Relaxed structures: Pnnm CuSe2(010) on C2/m Hf2Te(001)

3 cells of CuSe2(010) on 2 of Hf2Te(001), with [001] along [010]; the film is strained by +0.9% and −0.1% in the plane and −0.3% along its normal. The learned potential PET-MAD placed the film on the substrate, for up to three pairs of terminations. DFT then relaxed up to 6 Å on each side of the interface, with the rest of the substrate held and the rest of the film rigid, and the same atoms of each slab alone.

The interface (12 Cu, 32 Hf, 24 Se and 16 Te atoms), relaxed in r2SCAN+rVV10:
84
Lattice="3.7347 0 0 0 15.1567 0 0 0 44.8" pbc="T T F"
Te 0 2.062 6.926
Te 1.868 9.641 6.926
Hf 1.865 4.18 7.322
Hf 3.733 11.758 7.322
Te 0.002 6.34 7.608
Te 1.869 13.918 7.608
Hf 1.867 1.331 9.141
Hf 0 8.909 9.141
Hf 3.734 3.804 9.585
Hf 1.866 11.383 9.585
Hf 1.868 6.261 9.939
Hf 0 13.84 9.939
Hf 0 1.228 11.498
Hf 1.867 8.806 11.498
Hf 1.867 3.679 11.899
Hf 0 11.257 11.899
Hf 0 6.121 12.305
Hf 1.867 13.699 12.305
Te 1.867 1.16 13.759
Te 0 8.738 13.759
Te 1.867 5.481 14.447
Te 0 13.06 14.447
Hf 0 3.266 14.471
Hf 1.867 10.844 14.471
Te 0 1.948 17.042
Hf 1.867 4.164 17.017
Te 1.867 9.527 17.042
Hf 0 11.743 17.017
Te 0 6.27 17.73
Te 1.867 13.848 17.73
Hf 1.867 1.309 19.184
Hf 0 8.887 19.184
Hf 0 3.751 19.59
Hf 1.867 11.329 19.59
Hf 1.867 6.202 19.991
Hf 0 13.78 19.991
Hf 1.858 8.889 21.538
Hf 0.025 1.29 21.555
Hf 3.726 11.309 21.908
Hf 1.889 3.767 21.956
Hf 0.013 6.205 22.288
Hf 1.862 13.75 22.339
Te 1.917 1.234 23.823
Te 3.71 8.85 23.796
Te 1.898 5.629 24.417
Te 3.707 12.94 24.451
Hf 0.119 3.348 24.756
Hf 1.826 10.758 24.887
Se 2.129 3.297 26.637
Se 1.754 8.938 26.979
Se 1.602 14.393 27.178
Se 1.661 11.396 27.486
Cu 3.488 13.02 27.917
Cu 3.582 7.609 27.952
Se 1.684 6.096 28.28
Cu 3.266 2.241 28.417
Se 1.392 0.875 28.859
Se 3.521 3.631 30.325
Se 3.541 8.686 30.269
Se 3.46 13.554 30.338
Cu 1.673 5.333 30.63
Cu 1.651 10.041 31.149
Cu 1.593 15.149 31.154
Se 3.538 6.719 31.578
Se 3.49 11.6 31.598
Se 3.495 1.7 31.765
Se 1.644 4.139 33.454
Se 1.644 9.191 33.454
Se 1.644 14.244 33.454
Cu 3.509 2.573 34.183
Cu 3.509 7.625 34.183
Cu 3.509 12.678 34.183
Se 1.64 0.997 34.809
Se 1.64 6.049 34.809
Se 1.64 11.102 34.809
Se 3.509 3.441 36.72
Se 3.509 8.493 36.72
Se 3.509 13.545 36.72
Cu 1.642 0.075 37.078
Cu 1.642 5.127 37.078
Cu 1.642 10.179 37.078
Se 3.508 1.449 37.988
Se 3.508 6.502 37.988
Se 3.508 11.554 37.988

The strained slab of Pnnm CuSe2(010) alone (12 Cu and 24 Se atoms), relaxed in r2SCAN+rVV10:
36
Lattice="3.7347 0 0 0 15.1567 0 0 0 24" pbc="T T F"
Se 1.672 3.999 6.57
Se 1.672 9.052 6.57
Se 1.672 14.104 6.57
Cu 3.54 2.637 7.464
Cu 3.539 7.689 7.464
Cu 3.54 12.742 7.465
Se 1.672 1 7.758
Se 1.672 6.052 7.758
Se 1.672 11.104 7.759
Se 3.542 3.567 9.764
Se 3.541 8.619 9.764
Se 3.542 13.672 9.764
Cu 1.675 0.081 10.427
Cu 1.675 5.133 10.427
Cu 1.674 10.185 10.427
Se 3.542 1.628 11.084
Se 3.542 6.68 11.084
Se 3.541 11.733 11.084
Se 1.68 4.163 12.855
Se 1.68 9.215 12.855
Se 1.68 14.267 12.855
Cu 3.545 2.596 13.584
Cu 3.545 7.649 13.584
Cu 3.545 12.701 13.584
Se 1.676 1.02 14.21
Se 1.676 6.073 14.21
Se 1.676 11.125 14.21
Se 3.545 3.464 16.121
Se 3.545 8.516 16.121
Se 3.545 13.569 16.121
Cu 1.678 0.098 16.479
Cu 1.678 5.151 16.479
Cu 1.678 10.203 16.479
Se 3.544 1.473 17.389
Se 3.544 6.525 17.389
Se 3.544 11.577 17.389
